Relaxed surfaces of LaNiSi2 (Cmcm)

Miller indices refer to the conventional cell with roughly a = 4.1 Å, b = 16.3 Å, c = 4.0 Å. A slab's termination, or an adsorbate's site, needn't be the most stable one. Unless it was free, the lattice is the bulk crystal's, which may come from another functional.

A (131) slab (10 La, 10 Ni and 20 Si atoms), relaxed in LDA:
40
Lattice="5.7947 0 0 1.3429 9.2453 0 0 0 27.3822" pbc="T T F"
Ni 5.131 4.14 8.334
La 2.189 5.269 8.351
Si 6.584 8.054 8.366
Si 0.897 2.52 8.722
Si 3.612 2.523 8.714
La 3.611 9.065 8.672
Si 5.087 6.315 8.852
Ni 5.162 0.887 9.254
Ni 2.266 2.908 10.529
Si 3.653 6.816 10.767
La 5.156 4.003 10.988
Si 0.811 1.23 11.071
Si 3.775 1.245 11.075
La 6.55 7.738 11.37
Si 2.266 4.957 11.468
Ni 3.673 8.856 11.808
Ni 5.228 1.47 12.908
Si 0.852 5.447 13.385
La 2.332 2.589 13.51
Si 2.333 9.103 13.689
Si 5.087 9.105 13.694
La 3.745 6.373 13.873
Si 5.225 3.515 13.997
Ni 6.644 7.493 14.474
Ni 2.403 0.106 15.574
Si 3.811 4.005 15.914
La 5.321 1.224 16.012
Si 2.302 7.718 16.307
Si 5.265 7.733 16.311
La 0.921 4.959 16.394
Si 2.424 2.146 16.615
Ni 3.811 6.054 16.853
Ni 6.709 8.075 18.128
Si 0.99 2.648 18.53
Si 2.465 6.439 18.668
Si 5.179 6.442 18.66
La 3.809 9.143 18.71
Si 5.287 0.908 19.016
La 3.887 3.694 19.031
Ni 0.945 4.822 19.048

A (110) slab (6 La, 6 Ni and 12 Si atoms), relaxed in LDA:
24
Lattice="4.0473 0 0 0 8.4201 0 0 0 26.8316" pbc="T T F"
La 1.012 6.555 7.917
Si 3.035 4.4 8.446
Ni 1.012 3.402 8.802
Si 1.012 1.128 9.034
Si 3.035 8.27 9.504
Ni 3.035 6.074 10.127
Si 1.012 4.975 10.454
La 3.035 2.674 10.964
La 1.012 7.758 11.82
Si 3.035 5.495 12.404
Ni 1.012 4.411 12.691
Si 1.012 2.189 13.246
Si 3.035 0.875 13.585
Ni 3.035 7.073 14.14
Si 1.012 5.989 14.427
La 3.035 3.726 15.011
La 1.012 0.389 15.867
Si 3.035 6.509 16.378
Ni 1.012 5.41 16.705
Si 1.012 3.214 17.327
Si 3.035 1.936 17.797
Ni 3.035 8.082 18.03
Si 1.012 7.084 18.386
La 3.035 4.928 18.915

A (001) slab (6 La, 6 Ni and 12 Si atoms), relaxed in LDA:
24
Lattice="4.147 0 0 2.0735 8.1608 0 0 0 25.7583" pbc="T T F"
La 2.074 6.367 7.743
Si 4.148 4.033 7.817
Si 2.074 0.621 7.861
Ni 2.075 2.933 7.916
La 4.147 1.735 9.833
Si 2.072 4.107 9.826
Ni 4.146 5.197 9.828
Si 4.147 7.478 9.812
Ni 2.074 2.97 11.838
Si 2.074 0.663 11.869
Si 4.147 4.089 11.872
La 2.074 6.392 11.869
La 4.147 1.769 13.889
Si 2.073 4.072 13.887
Ni 4.147 5.19 13.92
Si 4.147 7.497 13.889
Si 2.074 0.683 15.946
Ni 2.074 2.964 15.93
Si 4.148 4.054 15.932
La 2.074 6.426 15.925
Ni 4.146 5.228 17.842
Si 2.072 4.128 17.941
Si 4.146 7.54 17.898
La 4.147 1.794 18.016

A (111) slab (16 La, 16 Ni and 32 Si atoms), relaxed in LDA:
64
Lattice="8.4201 0 0 2.0424 11.408 0 0 0 27.0492" pbc="T T F"
Si 3.888 1.236 8.146
Si 5.492 10.12 8.149
Si 9.541 6.281 8.737
Si 8.499 0.61 8.806
La 1.744 3.279 8.767
La 2.762 8.972 8.781
Ni 2.186 0.24 9.191
Ni 3.233 5.915 9.404
Ni 5.044 2.577 9.533
La 6.615 5.368 9.518
Ni 6.117 8.462 9.526
La 7.844 11.021 9.709
Si 7.283 2.348 9.782
Si 8.309 7.956 9.811
Si 4.512 7.266 10.636
Si 3.417 1.432 10.707
Si 3.944 4.198 10.668
Si 4.942 10.057 10.701
Si 8.565 3.521 11.432
Si 9.613 9.193 11.477
La 1.722 6.162 11.733
La 0.657 0.478 11.789
Ni 2.333 3.061 11.899
Ni 3.39 8.81 11.892
Ni 5.008 5.565 12.223
Ni 6.046 11.266 12.303
La 5.717 2.479 12.511
La 6.734 8.222 12.492
Si 7.236 5.178 12.571
Si 8.293 10.858 12.72
Si 3.452 4.311 13.482
Si 3.976 7.214 13.495
Si 2.926 1.512 13.568
Si 4.444 10.017 13.554
Si 8.547 6.373 14.329
Si 7.562 0.645 14.478
La 0.661 3.344 14.538
La 1.686 9.009 14.557
Ni 2.374 5.965 14.746
Ni 1.37 0.258 14.827
Ni 4.044 2.762 15.15
Ni 5.03 8.421 15.157
La 5.721 5.344 15.26
La 6.698 11.069 15.316
Si 6.232 2.302 15.617
Si 7.227 8.038 15.573
Si 2.961 4.391 16.342
Si 3.478 7.174 16.348
Si 2.434 1.625 16.381
Si 3.908 9.965 16.413
Si 8.531 9.275 17.239
Si 7.515 3.475 17.268
La 8.996 6.21 17.34
La 8.182 0.455 17.531
Ni 1.333 3.246 17.516
Ni 2.303 8.768 17.523
Ni 5.187 11.316 17.646
Ni 4.192 5.583 17.858
Si 6.299 5.213 18.243
La 4.633 2.543 18.282
La 5.658 8.259 18.268
Si 7.299 10.95 18.312
Si 2.49 4.587 18.903
Si 2.928 7.111 18.901
